Relaxed structures from a DFT study of Cl substituting for Al at the metastable form of the coincidence interface of Al-terminated θ-CuAl2(001) with Ta-terminated WC-type TaN(0001)

They can include metastable forms and reference structures, such as a clean host or a free molecule. Learned potentials proposed many of the starting structures, and made any amorphous part.

A periodic cell (Al61ClCu31N45Ta60), relaxed in r2SCAN with the first 48 atoms held:
198
Lattice="6.0007 6.0007 0 -12.0015 6.0007 0 -0.606 -0.1212 23.9864" pbc="T T T"
Cu -1.66 2.664 0.039
Cu 0.031 4.351 0.043
Al -8.391 5.079 0.221
Al -3.814 6.517 0.208
Al -0.982 6.486 0.233
Al 1.763 6.913 0.218
Al -7.09 9.76 0.18
Al -3.794 3.675 0.252
Al -6.525 7.131 0.318
Al -4.448 9.22 0.32
Al 0.665 2.027 0.424
Al 2.387 4.179 0.419
Al 4.504 6.298 0.414
Al -0.2 8.895 1.339
N -9.244 5.205 20.308
N -4.458 6.418 20.344
N -7.236 7.208 20.335
N -5.248 9.198 20.336
N -0.849 2.811 20.407
N -3.647 3.6 20.357
N -6.449 4.395 20.377
N 1.171 4.793 20.398
N -1.64 5.608 20.356
N -12.043 5.995 20.354
N 3.167 6.791 20.399
N 0.359 7.603 20.383
N -10.034 8.004 20.353
N -2.434 8.411 20.378
N -8.046 10.007 20.364
Ta -4.007 1.992 21.831
Ta -2.058 4.021 21.84
Ta -4.83 4.807 21.794
Ta -7.667 5.622 21.779
Ta -0.032 5.969 21.827
Ta -10.415 6.375 21.762
Ta -2.847 6.792 21.793
Ta -8.406 8.381 21.798
Ta -3.663 9.628 21.781
Ta -6.42 10.367 21.802
Ta -1.217 1.165 21.878
Ta 0.796 3.179 21.876
Ta 2.786 5.175 21.927
Ta -5.641 7.603 21.858
Ta -0.816 8.777 21.917
Cu -6.507 4.689 23.848
Cu -2.725 8.471 23.845
Cu -11.469 5.581 23.948
Cu -9.609 7.434 23.943
Cu -8.224 8.409 1.942
Cu -5.78 10.878 1.94
Cu -2.823 1.953 1.959
Cu 0.598 5.52 1.967
Cu -5.298 5.272 2.053
Cu -2.621 7.998 2.068
Al -1.33 3.918 2.456
Al -9.694 6.289 2.543
Al -0.561 1.116 3.029
Al 1.469 3.167 2.988
Al -7.78 4.295 3.237
Al -4.597 9.098 3.247
Al -4.556 3.143 3.342
Al -3.274 5.905 3.336
Al 2.473 6.078 3.34
Al -6.522 7.148 3.267
Al -7.669 10.261 3.316
Al -0.549 7.246 3.401
Cu -2.567 2.144 4.323
Cu 0.333 5.08 4.29
Cu -8.647 8.042 4.277
Cu -5.532 11.152 4.321
Cu -5.615 5.123 4.404
Cu -2.625 8.142 4.464
Al -0.519 3.007 5.409
Al -6.616 9.056 5.447
Al 2.37 4.086 5.518
Al 4.379 6.057 5.502
Al -10.646 7.124 5.511
Al -4.68 7.152 5.527
Al -3.543 4.167 5.627
Al -7.687 6.022 5.565
Al 1.318 7.123 5.601
Al -0.606 9.054 5.607
Al -1.717 6.115 5.665
Al -3.568 10.17 5.668
Cu -2.543 2.037 6.686
Cu 0.317 5.039 6.682
Cu -8.658 8.029 6.72
Cu -5.633 5.021 6.788
Cu -5.642 11.092 6.757
Cu -2.716 8.201 6.975
Al 4.09 4.266 7.71
Al -5.247 8.686 7.699
Al -4.682 2.851 7.813
Al -1.782 4.095 7.81
Al 1.297 3.053 8
Al -3.634 6.201 7.967
Al -0.769 6.986 8.07
Al -0.695 0.969 8.199
Al 2.121 6.125 8.203
Al -9.918 6.351 8.239
Al -6.876 6.646 8.176
Al -7.22 3.694 8.34
Cu -3.554 9.926 8.793
Cu -2.701 2.161 9.035
Cu 0.045 4.953 9.054
Cu -8.516 8.29 9.12
Cu -5.912 10.701 9.106
Cu -5.18 4.856 9.157
Al -0.838 2.918 10.689
Al -3.554 3.678 10.735
Al -1.644 5.632 10.716
Al -7.817 10.047 10.741
Al 1.463 4.601 10.822
Al -4.442 6.47 10.777
Al 3.426 6.679 10.826
Al -10.187 7.908 10.846
Al -2.515 8.5 10.756
Al -5.152 9.153 10.821
Al -6.681 4.518 10.897
Al -9.431 5.27 10.858
Al -7.233 7.171 10.852
Cu -0.075 0.212 10.96
Cl 0.438 7.621 11.329
Ta -1.202 1.235 13.144
Ta -3.982 2.014 13.125
Ta 0.782 3.208 13.109
Ta -2.002 4.019 13.073
Ta -4.82 4.818 13.1
Ta 2.811 5.206 13.105
Ta -7.657 5.627 13.113
Ta -0.003 5.994 13.115
Ta -10.42 6.419 13.147
Ta -2.819 6.807 13.073
Ta -5.626 7.601 13.088
Ta -8.425 8.427 13.117
Ta -0.836 8.822 13.098
Ta -3.626 9.615 13.139
Ta -6.403 10.412 13.114
N -0.83 2.833 14.592
N -3.625 3.615 14.563
N -6.435 4.417 14.56
N 1.181 4.815 14.576
N -9.239 5.218 14.598
N -1.618 5.62 14.556
N -12.036 6.02 14.587
N -4.428 6.416 14.562
N 3.178 6.818 14.583
N -7.236 7.225 14.573
N 0.378 7.614 14.57
N -10.03 8.029 14.589
N -2.428 8.408 14.564
N -5.235 9.216 14.575
N -8.023 10.021 14.581
Ta -1.229 1.215 16.032
Ta -4.026 2.011 16.022
Ta 0.772 3.217 16.028
Ta -2.026 4.013 16.016
Ta -4.827 4.808 16.006
Ta 2.774 5.214 16.026
Ta -7.629 5.609 16.013
Ta -0.024 6.011 16.018
Ta -10.432 6.414 16.024
Ta -2.825 6.807 16.004
Ta -5.628 7.608 16.007
Ta -8.429 8.414 16.017
Ta -0.826 8.808 16.011
Ta -3.629 9.607 16.015
Ta -6.429 10.412 16.017
N -0.835 2.814 17.484
N -3.633 3.609 17.47
N -6.432 4.403 17.463
N 1.168 4.812 17.485
N -9.234 5.208 17.458
N -1.631 5.611 17.469
N -12.041 6.013 17.472
N -4.433 6.408 17.457
N 3.167 6.811 17.486
N -7.233 7.21 17.459
N 0.367 7.611 17.473
N -10.038 8.018 17.471
N -2.428 8.406 17.464
N -5.236 9.207 17.46
N -8.038 10.015 17.471
Ta -1.236 1.206 18.947
Ta -4.035 2.001 18.936
Ta 0.764 3.206 18.945
Ta -2.034 4.004 18.93
Ta -4.835 4.801 18.916
Ta 2.766 5.205 18.948
Ta -7.632 5.6 18.905
Ta -0.031 6.005 18.934
Ta -10.438 6.406 18.906
Ta -2.832 6.804 18.915
Ta -5.634 7.603 18.911
Ta -8.435 8.406 18.915
Ta -0.833 8.802 18.938
Ta -3.632 9.6 18.905
Ta -6.437 10.404 18.916

A periodic cell (Al61ClCu31N45Ta60), relaxed in r2SCAN with the first 48 atoms held:
198
Lattice="6.0007 6.0007 0 -12.0015 6.0007 0 -0.606 -0.1212 23.9864" pbc="T T T"
Cu -1.66 2.664 0.039
Cu 0.031 4.351 0.043
Al -8.391 5.079 0.221
Al -3.814 6.517 0.208
Al -0.982 6.486 0.233
Al 1.763 6.913 0.218
Al -7.09 9.76 0.18
Al -3.794 3.675 0.252
Al -6.525 7.131 0.318
Al -4.448 9.22 0.32
Al 0.665 2.027 0.424
Al 2.387 4.179 0.419
Al 4.504 6.298 0.414
Al -0.2 8.895 1.339
N -9.244 5.205 20.308
N -4.458 6.418 20.344
N -7.236 7.208 20.335
N -5.248 9.198 20.336
N -0.849 2.811 20.407
N -3.647 3.6 20.357
N -6.449 4.395 20.377
N 1.171 4.793 20.398
N -1.64 5.608 20.356
N -12.043 5.995 20.354
N 3.167 6.791 20.399
N 0.359 7.603 20.383
N -10.034 8.004 20.353
N -2.434 8.411 20.378
N -8.046 10.007 20.364
Ta -4.007 1.992 21.831
Ta -2.058 4.021 21.84
Ta -4.83 4.807 21.794
Ta -7.667 5.622 21.779
Ta -0.032 5.969 21.827
Ta -10.415 6.375 21.762
Ta -2.847 6.792 21.793
Ta -8.406 8.381 21.798
Ta -3.663 9.628 21.781
Ta -6.42 10.367 21.802
Ta -1.217 1.165 21.878
Ta 0.796 3.179 21.876
Ta 2.786 5.175 21.927
Ta -5.641 7.603 21.858
Ta -0.816 8.777 21.917
Cu -6.507 4.689 23.848
Cu -2.725 8.471 23.845
Cu -11.469 5.581 23.948
Cu -9.609 7.434 23.943
Cu -2.831 2.035 1.949
Cu -8.237 8.471 1.95
Cu -5.776 10.911 1.933
Cu -5.295 5.336 2.043
Cu 0.662 5.535 1.972
Cu -2.596 8.052 2.058
Al -1.288 3.991 2.438
Al -9.665 6.355 2.535
Al -0.539 1.199 2.995
Al 1.495 3.237 3.022
Al -7.685 4.424 3.215
Al -6.468 7.271 3.247
Al -4.523 9.206 3.242
Al -3.217 5.992 3.315
Al -7.647 10.352 3.323
Al -4.537 3.237 3.36
Al 2.529 6.212 3.364
Al -0.486 7.297 3.383
Cu -2.439 2.33 4.29
Cu 0.454 5.215 4.317
Cu -8.572 8.156 4.305
Cu -5.466 11.29 4.284
Cu -5.515 5.274 4.392
Cu -2.522 8.281 4.433
Al -6.532 9.19 5.446
Al -0.391 3.193 5.489
Al 2.51 4.247 5.549
Al 4.479 6.253 5.532
Al -10.573 7.265 5.522
Al -4.544 7.305 5.504
Al -6.508 3.24 5.573
Al -3.38 4.352 5.61
Al -7.591 6.156 5.611
Al 1.438 7.362 5.606
Al -3.472 10.316 5.596
Al -1.583 6.278 5.663
Cu -2.414 2.296 6.676
Cu -5.432 5.274 6.748
Cu 0.52 5.273 6.688
Cu -8.582 8.204 6.734
Cu -5.541 11.27 6.715
Cu -2.593 8.357 6.938
Al -5.03 8.927 7.599
Al -4.486 3.164 7.844
Al -7.672 10.3 7.799
Al -1.475 4.357 7.911
Al 2.572 6.324 7.948
Al -0.565 7.357 7.927
Al -7.239 4.207 8.03
Al -0.433 1.194 8.13
Al 1.417 3.313 8.104
Al -9.515 6.225 8.055
Al -3.425 6.348 8.051
Al -6.699 6.998 8.119
Cu -2.444 2.399 9.033
Cu 0.456 5.542 9.032
Cu -3.348 9.8 8.98
Cu -5.211 5.1 9.135
Cu -5.583 10.904 9.071
Cu -8.518 8.35 9.168
Al -3.826 3.511 10.716
Al 0.385 7.485 10.703
Al -7.803 10.163 10.738
Al -0.778 2.632 10.761
Al -6.663 4.381 10.835
Al 1.468 4.523 10.826
Al -4.482 6.564 10.817
Al 3.191 6.785 10.821
Al -7.196 7.124 10.817
Al -10.212 7.818 10.798
Al -5.175 9.227 10.839
Al -9.381 5.26 10.892
Al -2.504 8.452 10.851
Cu -0.124 0.136 11.014
Cl -1.642 5.518 11.354
Ta -4.056 1.958 13.081
Ta 0.769 3.173 13.109
Ta -2.055 3.936 13.118
Ta -4.858 4.783 13.093
Ta 2.783 5.187 13.107
Ta -7.645 5.598 13.097
Ta -0.016 5.963 13.129
Ta -2.856 6.788 13.1
Ta -5.654 7.612 13.099
Ta -8.446 8.41 13.093
Ta -0.839 8.777 13.082
Ta -6.424 10.393 13.139
Ta -1.25 1.182 13.155
Ta -10.432 6.395 13.153
Ta -3.641 9.6 13.17
N -0.851 2.797 14.589
N -3.655 3.585 14.564
N -6.453 4.39 14.564
N 1.163 4.789 14.581
N -9.246 5.205 14.597
N -1.649 5.583 14.568
N -12.049 6 14.596
N -4.456 6.399 14.559
N 3.145 6.792 14.594
N -7.253 7.209 14.567
N 0.35 7.577 14.567
N -10.043 8.009 14.586
N -2.441 8.389 14.57
N -5.248 9.201 14.596
N -8.045 10 14.581
Ta -1.247 1.195 16.036
Ta -4.046 1.988 16.02
Ta 0.757 3.196 16.028
Ta -2.047 3.989 16.021
Ta -4.844 4.788 16.005
Ta 2.756 5.194 16.031
Ta -7.64 5.594 16.01
Ta -0.043 5.988 16.022
Ta -10.443 6.399 16.025
Ta -2.842 6.789 16.009
Ta -5.642 7.593 16.012
Ta -8.441 8.398 16.014
Ta -0.84 8.788 16.012
Ta -3.638 9.593 16.022
Ta -6.443 10.397 16.026
N -0.845 2.8 17.487
N -3.647 3.594 17.471
N -6.442 4.391 17.462
N 1.156 4.798 17.487
N -9.241 5.199 17.46
N -1.644 5.596 17.47
N -12.05 6.003 17.476
N -4.444 6.395 17.46
N 3.154 6.798 17.488
N -7.243 7.199 17.459
N 0.355 7.596 17.477
N -10.046 8.007 17.471
N -2.437 8.394 17.467
N -5.244 9.197 17.465
N -8.049 10.003 17.474
Ta -1.242 1.2 18.949
Ta -4.042 1.994 18.936
Ta 0.758 3.199 18.946
Ta -2.041 3.996 18.932
Ta -4.841 4.794 18.916
Ta 2.76 5.198 18.95
Ta -7.637 5.594 18.904
Ta -0.037 5.997 18.936
Ta -10.442 6.401 18.907
Ta -2.838 6.797 18.917
Ta -5.639 7.597 18.913
Ta -8.44 8.4 18.915
Ta -0.838 8.795 18.939
Ta -3.636 9.595 18.908
Ta -6.442 10.399 18.919

A periodic cell (Al61ClCu31N45Ta60), relaxed in r2SCAN with the first 48 atoms held:
198
Lattice="6.0007 6.0007 0 -12.0015 6.0007 0 -0.606 -0.1212 23.9864" pbc="T T T"
Cu -1.66 2.664 0.039
Cu 0.031 4.351 0.043
Al -8.391 5.079 0.221
Al -3.814 6.517 0.208
Al -0.982 6.486 0.233
Al 1.763 6.913 0.218
Al -7.09 9.76 0.18
Al -3.794 3.675 0.252
Al -6.525 7.131 0.318
Al -4.448 9.22 0.32
Al 0.665 2.027 0.424
Al 2.387 4.179 0.419
Al 4.504 6.298 0.414
Al -0.2 8.895 1.339
N -9.244 5.205 20.308
N -4.458 6.418 20.344
N -7.236 7.208 20.335
N -5.248 9.198 20.336
N -0.849 2.811 20.407
N -3.647 3.6 20.357
N -6.449 4.395 20.377
N 1.171 4.793 20.398
N -1.64 5.608 20.356
N -12.043 5.995 20.354
N 3.167 6.791 20.399
N 0.359 7.603 20.383
N -10.034 8.004 20.353
N -2.434 8.411 20.378
N -8.046 10.007 20.364
Ta -4.007 1.992 21.831
Ta -2.058 4.021 21.84
Ta -4.83 4.807 21.794
Ta -7.667 5.622 21.779
Ta -0.032 5.969 21.827
Ta -10.415 6.375 21.762
Ta -2.847 6.792 21.793
Ta -8.406 8.381 21.798
Ta -3.663 9.628 21.781
Ta -6.42 10.367 21.802
Ta -1.217 1.165 21.878
Ta 0.796 3.179 21.876
Ta 2.786 5.175 21.927
Ta -5.641 7.603 21.858
Ta -0.816 8.777 21.917
Cu -6.507 4.689 23.848
Cu -2.725 8.471 23.845
Cu -11.469 5.581 23.948
Cu -9.609 7.434 23.943
Cu -8.255 8.462 1.94
Cu -5.78 10.905 1.949
Cu -2.836 1.995 1.96
Cu -5.306 5.326 2.05
Cu 0.605 5.545 1.968
Cu -2.631 8.067 2.078
Al -1.335 3.965 2.462
Al -9.698 6.342 2.532
Al -0.573 1.163 3.03
Al 1.449 3.222 3.001
Al -7.761 4.369 3.237
Al -3.263 5.973 3.336
Al -6.525 7.232 3.252
Al -4.582 9.164 3.28
Al -7.671 10.318 3.322
Al -4.564 3.205 3.35
Al 2.475 6.145 3.362
Al -0.55 7.293 3.404
Cu -2.547 2.233 4.327
Cu 0.352 5.164 4.303
Cu -8.648 8.125 4.282
Cu -5.527 11.218 4.332
Cu -5.592 5.219 4.391
Cu -2.604 8.227 4.48
Al -0.517 3.126 5.452
Al 2.381 4.19 5.535
Al 4.401 6.161 5.534
Al -10.669 7.224 5.481
Al -4.637 7.24 5.539
Al -6.609 9.127 5.469
Al -3.491 4.263 5.624
Al -7.689 6.114 5.551
Al 1.324 7.256 5.604
Al -0.6 9.185 5.602
Al -1.702 6.199 5.68
Al -3.55 10.252 5.711
Cu -2.541 2.163 6.713
Cu -5.585 5.19 6.747
Cu 0.347 5.174 6.698
Cu -8.691 8.139 6.712
Cu -5.617 11.186 6.774
Cu -2.697 8.28 7.021
Al 4.118 4.312 7.71
Al -5.198 8.737 7.723
Al -4.617 3.097 7.821
Al -1.647 4.157 7.929
Al -0.625 7.256 7.92
Al 1.252 3.225 8.087
Al -3.497 6.25 8.084
Al 2.257 6.212 8.051
Al -6.932 6.831 8.106
Al -0.715 1.093 8.235
Al -7.276 3.966 8.212
Al -9.973 6.54 8.211
Cu -3.598 10.181 8.6
Cu -2.745 2.231 9.087
Cu -5.298 5.048 9.076
Cu 0.139 5.315 9.092
Cu -8.581 8.387 9.138
Cu -5.926 10.792 9.095
Al 0.753 7.233 10.565
Al -1.633 5.461 10.746
Al -0.883 2.82 10.765
Al -3.769 3.655 10.787
Al 1.453 4.535 10.832
Al -9.433 5.311 10.795
Al -4.469 6.42 10.803
Al -7.251 7.218 10.823
Al -5.204 9.219 10.79
Al -7.819 10.084 10.758
Al -6.597 4.585 10.898
Al 3.409 6.678 10.866
Al -10.22 7.886 10.851
Cu -0.087 0.184 10.995
Cl -2.268 8.386 11.257
Ta -4.037 1.979 13.071
Ta 0.768 3.194 13.112
Ta -2.03 3.985 13.083
Ta -4.831 4.784 13.122
Ta 2.785 5.197 13.102
Ta -7.658 5.636 13.098
Ta -0.009 5.973 13.095
Ta -10.431 6.406 13.149
Ta -2.813 6.769 13.084
Ta -5.627 7.603 13.06
Ta -8.434 8.424 13.114
Ta -0.785 8.79 13.128
Ta -3.612 9.603 13.087
Ta -6.411 10.411 13.13
Ta -1.223 1.213 13.167
N -0.842 2.817 14.596
N -3.637 3.594 14.569
N -6.443 4.399 14.567
N 1.171 4.802 14.581
N -9.242 5.205 14.574
N -1.631 5.6 14.558
N -12.04 6.011 14.596
N -4.429 6.407 14.553
N 3.162 6.803 14.584
N -7.237 7.221 14.564
N 0.366 7.599 14.572
N -10.038 8.02 14.587
N -2.42 8.395 14.564
N -5.228 9.21 14.554
N -8.032 10.017 14.582
Ta -1.236 1.204 16.035
Ta -4.034 1.999 16.017
Ta 0.766 3.206 16.029
Ta -2.035 4.001 16.017
Ta -4.832 4.798 16.01
Ta 2.767 5.204 16.028
Ta -7.631 5.602 16.006
Ta -0.031 5.999 16.015
Ta -10.434 6.405 16.021
Ta -2.83 6.798 16.004
Ta -5.629 7.602 15.997
Ta -8.431 8.406 16.014
Ta -0.829 8.798 16.019
Ta -3.629 9.599 16
Ta -6.432 10.404 16.017
N -0.839 2.807 17.486
N -3.638 3.6 17.47
N -6.436 4.399 17.464
N 1.163 4.805 17.485
N -9.235 5.201 17.452
N -1.635 5.603 17.468
N -12.043 6.007 17.472
N -4.436 6.404 17.457
N 3.161 6.804 17.487
N -7.233 7.205 17.453
N 0.364 7.602 17.476
N -10.04 8.012 17.47
N -2.433 8.401 17.46
N -5.234 9.201 17.454
N -8.041 10.009 17.471
Ta -1.238 1.202 18.948
Ta -4.038 1.997 18.935
Ta 0.762 3.202 18.945
Ta -2.037 4 18.93
Ta -4.838 4.799 18.916
Ta 2.764 5.201 18.948
Ta -7.634 5.597 18.902
Ta -0.034 6.001 18.934
Ta -10.438 6.403 18.904
Ta -2.834 6.801 18.914
Ta -5.635 7.6 18.908
Ta -8.436 8.403 18.914
Ta -0.835 8.799 18.939
Ta -3.633 9.598 18.901
Ta -6.438 10.401 18.915

A periodic cell (Al61ClCu31N45Ta60), relaxed in r2SCAN with the first 48 atoms held:
198
Lattice="6.0007 6.0007 0 -12.0015 6.0007 0 -0.606 -0.1212 23.9864" pbc="T T T"
Cu -1.66 2.664 0.039
Cu 0.031 4.351 0.043
Al -8.391 5.079 0.221
Al -3.814 6.517 0.208
Al -0.982 6.486 0.233
Al 1.763 6.913 0.218
Al -7.09 9.76 0.18
Al -3.794 3.675 0.252
Al -6.525 7.131 0.318
Al -4.448 9.22 0.32
Al 0.665 2.027 0.424
Al 2.387 4.179 0.419
Al 4.504 6.298 0.414
Al -0.2 8.895 1.339
N -9.244 5.205 20.308
N -4.458 6.418 20.344
N -7.236 7.208 20.335
N -5.248 9.198 20.336
N -0.849 2.811 20.407
N -3.647 3.6 20.357
N -6.449 4.395 20.377
N 1.171 4.793 20.398
N -1.64 5.608 20.356
N -12.043 5.995 20.354
N 3.167 6.791 20.399
N 0.359 7.603 20.383
N -10.034 8.004 20.353
N -2.434 8.411 20.378
N -8.046 10.007 20.364
Ta -4.007 1.992 21.831
Ta -2.058 4.021 21.84
Ta -4.83 4.807 21.794
Ta -7.667 5.622 21.779
Ta -0.032 5.969 21.827
Ta -10.415 6.375 21.762
Ta -2.847 6.792 21.793
Ta -8.406 8.381 21.798
Ta -3.663 9.628 21.781
Ta -6.42 10.367 21.802
Ta -1.217 1.165 21.878
Ta 0.796 3.179 21.876
Ta 2.786 5.175 21.927
Ta -5.641 7.603 21.858
Ta -0.816 8.777 21.917
Cu -6.507 4.689 23.848
Cu -2.725 8.471 23.845
Cu -11.469 5.581 23.948
Cu -9.609 7.434 23.943
Cu -5.775 10.912 1.934
Cu -2.827 2.041 1.957
Cu -5.269 5.373 2.033
Cu 0.676 5.537 1.981
Cu -8.244 8.503 1.967
Cu -2.579 8.082 2.065
Al -1.281 4.009 2.443
Al -9.662 6.388 2.527
Al -0.536 1.225 2.983
Al 1.502 3.268 3.058
Al -7.635 4.481 3.189
Al -6.437 7.332 3.238
Al -4.511 3.279 3.349
Al -3.17 6.022 3.317
Al -4.482 9.26 3.254
Al 2.535 6.233 3.394
Al -0.461 7.314 3.389
Al -7.628 10.391 3.357
Cu -2.414 2.364 4.304
Cu -8.527 8.232 4.338
Cu -5.428 11.355 4.27
Cu -5.458 5.348 4.377
Cu 0.468 5.256 4.354
Cu -2.473 8.343 4.431
Al -0.373 3.247 5.535
Al -6.419 3.304 5.522
Al -10.527 7.345 5.518
Al -4.504 7.412 5.519
Al -6.488 9.283 5.524
Al 2.537 4.336 5.613
Al -3.34 4.392 5.602
Al -7.528 6.247 5.599
Al 4.52 6.298 5.552
Al 1.482 7.39 5.627
Al -3.417 10.392 5.569
Al -1.556 6.332 5.709
Cu -2.409 2.318 6.691
Cu 0.516 5.324 6.75
Cu -5.344 5.404 6.725
Cu -5.49 11.375 6.699
Cu -8.532 8.315 6.764
Cu -2.489 8.408 6.913
Al -4.83 9.144 7.647
Al -4.389 3.38 7.928
Al -7.18 4.365 7.867
Al -9.321 6.211 7.923
Al -0.37 7.563 7.857
Al -1.501 4.343 7.972
Al 2.532 6.277 8.003
Al -6.572 7.258 8.006
Al -7.487 10.351 7.972
Al -0.31 1.357 8.085
Al -3.396 6.455 8.101
Al 1.519 3.444 8.171
Cu -2.454 2.3 9.02
Cu -5.35 5.353 9.13
Cu 0.251 5.635 9.099
Cu -3.048 9.733 9.069
Cu -5.245 11.188 9.073
Cu -8.455 8.329 9.225
Al -7.091 6.922 10.708
Al -10.311 7.905 10.739
Al -7.987 10.216 10.735
Al -0.91 2.784 10.832
Al -3.7 3.566 10.765
Al -6.718 4.257 10.769
Al -9.331 5.371 10.806
Al -1.559 5.489 10.797
Al 3.137 6.795 10.844
Al 0.375 7.501 10.803
Al -2.334 8.21 10.814
Cu -0.261 0.261 10.933
Al 1.293 4.635 10.894
Al -4.253 6.325 10.88
Cl -5.286 9.188 11.364
Ta -8.468 8.372 13.049
Ta -4.054 1.973 13.102
Ta 0.741 3.173 13.11
Ta -2.053 3.978 13.106
Ta -4.85 4.748 13.115
Ta 2.748 5.184 13.114
Ta -7.654 5.56 13.078
Ta -10.456 6.393 13.118
Ta -2.82 6.763 13.12
Ta -5.649 7.536 13.108
Ta -0.828 8.765 13.107
Ta -3.628 9.569 13.115
Ta -6.465 10.401 13.12
Ta -1.266 1.188 13.159
Ta -0.042 5.965 13.153
N -7.263 7.188 14.544
N -0.862 2.797 14.596
N -3.659 3.585 14.583
N -6.458 4.383 14.574
N 1.153 4.781 14.593
N -9.256 5.182 14.56
N -1.645 5.585 14.597
N -12.066 5.992 14.581
N -4.451 6.378 14.567
N 3.137 6.787 14.6
N 0.347 7.581 14.591
N -10.051 7.994 14.565
N -2.446 8.386 14.572
N -5.253 9.189 14.561
N -8.059 9.981 14.558
Ta -1.252 1.188 16.035
Ta -4.05 1.985 16.029
Ta 0.752 3.187 16.028
Ta -2.048 3.987 16.029
Ta -4.848 4.784 16.015
Ta 2.752 5.185 16.031
Ta -7.648 5.586 16.001
Ta -0.045 5.985 16.035
Ta -10.45 6.388 16.006
Ta -2.846 6.785 16.019
Ta -5.649 7.585 16.001
Ta -8.448 8.386 15.997
Ta -0.846 8.786 16.023
Ta -3.647 9.585 16.005
Ta -6.451 10.387 16.009
N -9.248 5.192 17.449
N -7.248 7.195 17.45
N -0.847 2.795 17.488
N -3.648 3.591 17.478
N -6.448 4.39 17.466
N 1.155 4.791 17.489
N -1.646 5.593 17.48
N -12.052 5.994 17.466
N -4.449 6.394 17.463
N 3.152 6.792 17.49
N 0.354 7.594 17.485
N -10.049 7.997 17.461
N -2.444 8.394 17.468
N -5.249 9.192 17.452
N -8.051 9.994 17.465
Ta -1.242 1.196 18.948
Ta -4.042 1.991 18.94
Ta 0.758 3.195 18.945
Ta -2.042 3.994 18.935
Ta -4.844 4.793 18.919
Ta 2.759 5.194 18.949
Ta -7.64 5.593 18.9
Ta -0.038 5.995 18.94
Ta -10.444 6.397 18.9
Ta -2.841 6.797 18.919
Ta -5.643 7.595 18.909
Ta -8.442 8.396 18.909
Ta -0.841 8.794 18.942
Ta -3.64 9.594 18.902
Ta -6.444 10.395 18.912
